Relaxed structures: GdCuO2

In GdCuO2, a fraction x of the Cu atoms was replaced by Ag. Every composition used one cell of 12 atoms with 3 of these sites, and the atoms and the lattice relaxed.

GdCuO2 (R-3m), spin-polarized, relaxed in HSE06:
{"group": "R-3m", "cell": {"a": 3.613, "c": 17.098}, "sites": [["Cu", "3b", 0, 0, 0.5], ["Gd", "3a", 0, 0, 0], ["O", "6c", 0, 0, 0.3938]]}

Gd3Cu2AgO6 (C2/m), spin-polarized, relaxed in r2SCAN:
{"group": "C2/m", "cell": {"a": 6.252, "b": 10.795, "c": 6.194, "beta": 109.47}, "sites": [["Ag", "2d", 0, 0.5, 0.5], ["Cu", "4h", 0, 0.1681, 0.5], ["Gd", "2a", 0, 0, 0], ["Gd", "4g", 0, 0.332, 0], ["O", "4i", 0.1176, 0.5, 0.8441], ["O", "8j", 0.1034, 0.168, 0.812]]}

Gd3Cu2AgO6 (C2/m), spin-polarized, relaxed in HSE06:
{"group": "C2/m", "cell": {"a": 6.258, "b": 10.811, "c": 6.218, "beta": 109.44}, "sites": [["Ag", "2d", 0, 0.5, 0.5], ["Cu", "4h", 0, 0.168, 0.5], ["Gd", "2a", 0, 0, 0], ["Gd", "4g", 0, 0.332, 0], ["O", "4i", 0.1171, 0.5, 0.8431], ["O", "8j", 0.1035, 0.168, 0.8128]]}

Gd3CuAg2O6 (C2/m), spin-polarized, relaxed in r2SCAN:
{"group": "C2/m", "cell": {"a": 6.232, "b": 10.763, "c": 6.362, "beta": 108.85}, "sites": [["Ag", "4h", 0, 0.1655, 0.5], ["Cu", "2d", 0, 0.5, 0.5], ["Gd", "2a", 0, 0, 0], ["Gd", "4g", 0, 0.3344, 0], ["O", "4i", 0.1001, 0.5, 0.8058], ["O", "8j", 0.1142, 0.1657, 0.8372]]}

Gd3CuAg2O6 (C2/m), spin-polarized, relaxed in HSE06:
{"group": "C2/m", "cell": {"a": 6.244, "b": 10.79, "c": 6.377, "beta": 108.88}, "sites": [["Ag", "4h", 0, 0.1656, 0.5], ["Cu", "2d", 0, 0.5, 0.5], ["Gd", "2a", 0, 0, 0], ["Gd", "4g", 0, 0.3343, 0], ["O", "4i", 0.1005, 0.5, 0.8073], ["O", "8j", 0.114, 0.1657, 0.8369]]}

GdAgO2 (R-3m), spin-polarized, relaxed in PBEsol:
{"group": "R-3m", "cell": {"a": 3.563, "c": 18.361}, "sites": [["Ag", "3b", 0, 0, 0.5], ["Gd", "3a", 0, 0, 0], ["O", "6c", 0, 0, 0.3895]]}

GdAgO2 (R-3m), spin-polarized, relaxed in r2SCAN:
{"group": "R-3m", "cell": {"a": 3.58, "c": 18.618}, "sites": [["Ag", "3b", 0, 0, 0.5], ["Gd", "3a", 0, 0, 0], ["O", "6c", 0, 0, 0.3897]]}

GdAgO2 (R-3m), spin-polarized, relaxed in HSE06:
{"group": "R-3m", "cell": {"a": 3.592, "c": 18.62}, "sites": [["Ag", "3b", 0, 0, 0.5], ["Gd", "3a", 0, 0, 0], ["O", "6c", 0, 0, 0.3896]]}
